Relaxed surfaces of TeSe2 (C2)

Miller indices refer to the conventional cell with roughly a = 7.8 Å, b = 4.4 Å, c = 5.3 Å, beta = 88.9°. A slab's termination, or an adsorbate's site, needn't be the most stable one. Unless it was free, the lattice is the bulk crystal's, which may come from another functional.

A (100) slab (8 Se and 4 Te atoms), relaxed in r2SCAN:
12
Lattice="4.4118 0 0 0 5.2951 0 0 0 27.9924" pbc="T T F"
Se 3.919 3.453 7.15
Te 1.076 0 8.016
Se 3.876 1.822 8.9
Se 1.678 3.559 11.123
Te 3.296 0.086 11.995
Se 1.684 1.909 12.877
Se 3.89 3.63 15.115
Te 1.09 0.158 15.998
Se 3.884 1.981 16.869
Se 1.67 3.717 19.093
Te 3.282 0.244 19.976
Se 1.713 2.087 20.842

A (310) slab (14 Se and 7 Te atoms), relaxed in r2SCAN with the first 9 atoms held:
21
Lattice="5.2951 0 0 0.0814 7.7285 0 0 0 29.5169" pbc="T T F"
Se 1.742 3.611 11.688
Se 3.391 2.704 13.191
Te 5.214 4.536 13.271
Se 1.742 7.388 13.967
Se 3.391 6.481 15.47
Te 5.132 0.585 15.55
Se 1.66 3.438 16.245
Se 3.309 2.53 17.749
Te 5.132 4.363 17.829
Se 1.828 3.633 7.32
Se 3.488 2.735 8.765
Te 5.297 4.571 8.833
Se 1.826 7.498 9.54
Se 3.471 6.624 11.028
Te 5.228 0.725 11.094
Se 1.65 7.239 18.427
Te 5.065 0.416 20.03
Se 3.292 6.367 19.979
Se 1.589 3.349 20.614
Se 3.247 2.538 22.198
Te 5.086 4.266 22.188

A (110) slab (8 Se and 4 Te atoms), relaxed in r2SCAN with the first 6 atoms held:
12
Lattice="4.5617 0 0 -0.0944 5.2943 0 0 0 27.6788" pbc="T T F"
Se 4.308 1.737 10.991
Se 1.254 3.414 11.841
Te 4.236 5.209 12.826
Se 2.175 1.699 14.853
Se 3.682 3.376 15.702
Te 2.103 5.171 16.687
Se 2.208 1.781 7.143
Se 3.635 3.48 7.998
Te 2.03 5.268 8.945
Se 4.4 1.674 18.691
Se 1.317 3.36 19.637
Te 4.327 5.175 20.51
